Relaxed structures: Fm-3m Cu(111) on P21/m PbTi3O7(001)

9 cells of Cu(111) on 2 of PbTi3O7(001), with [1-10] along [1-10]; the film is strained by +0.6% and +0.4% in the plane and −0.2% along its normal. The learned potential PET-MAD placed the film on the substrate, for up to three pairs of terminations. DFT then relaxed up to 6 Å on each side of the interface, with the rest of the substrate held and the rest of the film rigid, and the same atoms of each slab alone.

The strained slab of Fm-3m Cu(111) alone (Cu54), relaxed in r2SCAN+rVV10:
54
Lattice="3.8079 6.5848 0 -3.8079 6.5848 0 0 0 24" pbc="T T F"
Cu 0.918 1.837 6.912
Cu -0.351 4.031 6.912
Cu 2.188 4.031 6.912
Cu -1.62 6.226 6.912
Cu 0.918 6.226 6.912
Cu 3.457 6.226 6.912
Cu -0.351 8.421 6.912
Cu 2.188 8.422 6.912
Cu 0.918 10.617 6.912
Cu -0.351 2.565 8.933
Cu -1.62 4.76 8.933
Cu 0.918 4.761 8.933
Cu -2.89 6.955 8.933
Cu -0.351 6.955 8.933
Cu 2.187 6.956 8.933
Cu -1.62 9.15 8.933
Cu 0.918 9.151 8.933
Cu -0.351 11.345 8.933
Cu -0.351 1.098 10.972
Cu -1.621 3.293 10.972
Cu 0.918 3.293 10.972
Cu -2.89 5.488 10.972
Cu -0.352 5.489 10.972
Cu 2.187 5.489 10.972
Cu -1.621 7.683 10.972
Cu 0.918 7.684 10.972
Cu -0.352 9.878 10.972
Cu 0.918 1.834 13.013
Cu -0.351 4.029 13.013
Cu 2.187 4.029 13.013
Cu -1.621 6.224 13.013
Cu 0.918 6.224 13.013
Cu 3.457 6.224 13.013
Cu -0.351 8.419 13.013
Cu 2.187 8.419 13.013
Cu 0.918 10.614 13.013
Cu -0.355 2.56 15.039
Cu -1.625 4.755 15.039
Cu 0.914 4.755 15.039
Cu -2.894 6.95 15.039
Cu -0.355 6.95 15.039
Cu 2.183 6.949 15.039
Cu -1.625 9.144 15.039
Cu 0.914 9.144 15.039
Cu -0.355 11.339 15.039
Cu -0.354 1.097 17.059
Cu -1.624 3.292 17.059
Cu 0.915 3.292 17.059
Cu -2.893 5.487 17.059
Cu -0.354 5.487 17.059
Cu 2.184 5.487 17.059
Cu -1.624 7.682 17.059
Cu 0.915 7.682 17.059
Cu -0.354 9.877 17.059

The interface (Cu54O56Pb8Ti24), relaxed in r2SCAN+rVV10:
142
Lattice="3.8079 6.5848 0 -3.8079 6.5848 0 0 0 46.08" pbc="T T F"
O -2.853 7.474 6.849
O 0.955 7.474 6.849
O 0.955 3.872 7.327
O 0.955 10.457 7.327
Ti -2.852 5.826 7.575
Ti 0.956 5.826 7.575
O -0.95 5.766 7.868
O 2.858 5.766 7.868
Ti 0.956 2.302 8.126
Ti 0.956 8.887 8.126
O -0.95 1.983 8.707
O -0.95 8.568 8.707
O -2.853 6.561 9.335
O 0.954 6.561 9.335
Ti -0.949 6.417 9.744
Ti 2.859 6.417 9.744
O 0.954 2.863 10.125
O 0.954 9.448 10.125
O -0.948 4.82 10.457
O -0.948 11.405 10.457
Ti -0.954 2.895 10.591
Ti -0.954 9.48 10.591
O -0.953 7.525 11.255
O 2.855 7.525 11.255
O -0.952 3.151 12.415
O -0.952 9.736 12.415
Pb 0.952 4.875 12.665
Pb 0.952 11.46 12.665
Ti -0.952 7.86 13.196
Ti 2.856 7.86 13.196
O -2.856 8.067 13.483
O 0.952 8.067 13.483
O -0.952 6.071 13.685
O 2.856 6.071 13.685
O 0.952 4.048 14.853
O 0.952 10.633 14.853
O -0.952 2.053 15.054
O -0.952 8.638 15.054
Ti 0.952 2.26 15.342
Ti 0.952 8.844 15.342
Pb -0.952 5.244 15.873
Pb 2.856 5.244 15.873
O -2.856 6.969 16.123
O 0.952 6.968 16.123
O 0.952 2.64 17.297
O 0.952 9.225 17.297
Ti -2.856 7.252 17.921
Ti 0.952 7.252 17.921
O -2.856 5.335 18.209
O 0.952 5.335 18.209
O -0.952 7.33 18.325
O 2.856 7.33 18.325
Ti 0.952 3.701 18.89
Ti 0.952 10.285 18.89
O -0.952 3.442 19.351
O -0.952 10.027 19.351
O -2.856 8.203 19.8
O 0.952 8.203 19.8
Ti -0.952 7.944 20.261
Ti 2.856 7.944 20.261
O 0.952 4.314 20.826
O 0.952 10.899 20.826
O -0.952 6.31 20.941
O 2.856 6.31 20.941
Ti -0.952 4.393 21.229
Ti -0.952 10.977 21.229
O -0.961 2.422 21.836
O -0.943 9.007 21.836
O -0.908 4.652 23.027
O -0.998 11.237 23.026
Pb 0.95 6.396 23.284
Pb -2.858 6.26 23.488
Ti -0.924 2.764 23.775
Ti -0.982 9.348 23.775
O 0.951 2.929 24.121
O 0.951 9.603 24.081
O -0.923 7.577 24.247
O 2.823 7.577 24.246
O -0.924 3.514 25.622
O -0.981 10.104 25.621
O 0.947 5.689 25.709
O -2.852 5.548 25.767
Ti 0.951 3.86 25.922
Ti 0.95 10.253 25.879
Pb -0.92 7.03 26.627
Pb 2.801 7.045 26.629
O 0.952 8.801 27.007
O 0.951 3.222 27.623
Cu 0.951 9.053 28.974
Cu -0.331 2.459 29.101
Cu 0.951 4.722 29.058
Cu -1.576 9.044 29.1
Cu -1.61 4.681 29.158
Cu -2.857 6.828 29.211
Cu -0.33 6.817 29.242
Cu 2.232 6.816 29.244
Cu -0.297 11.266 29.159
Cu -0.311 3.936 31.148
Cu 2.211 3.936 31.148
Cu -0.32 8.353 31.126
Cu 2.22 8.353 31.127
Cu 0.95 10.494 31.138
Cu 0.95 1.748 31.164
Cu -1.593 6.12 31.23
Cu 0.95 6.1 31.201
Cu 3.494 6.12 31.231
Cu -0.324 1.025 33.212
Cu -1.589 3.21 33.206
Cu 0.95 3.209 33.204
Cu -2.858 5.391 33.225
Cu -0.319 5.401 33.229
Cu 2.219 5.401 33.229
Cu -1.584 7.61 33.212
Cu 0.95 7.607 33.186
Cu -0.319 9.794 33.206
Cu -0.319 2.478 35.259
Cu -1.589 4.673 35.259
Cu 0.95 4.673 35.259
Cu -2.858 6.868 35.259
Cu -0.319 6.868 35.259
Cu 2.219 6.868 35.259
Cu -1.589 9.063 35.259
Cu 0.95 9.063 35.259
Cu -0.319 11.258 35.259
Cu 0.946 1.753 37.285
Cu -0.323 3.948 37.285
Cu 2.215 3.948 37.285
Cu -1.593 6.143 37.285
Cu 0.946 6.143 37.285
Cu 3.485 6.143 37.285
Cu -0.323 8.338 37.285
Cu 2.215 8.338 37.285
Cu 0.946 10.533 37.285
Cu -0.322 1.021 39.305
Cu -1.592 3.216 39.305
Cu 0.947 3.216 39.305
Cu -2.861 5.411 39.305
Cu -0.322 5.411 39.305
Cu 2.216 5.411 39.305
Cu -1.592 7.606 39.305
Cu 0.947 7.606 39.305
Cu -0.322 9.8 39.305
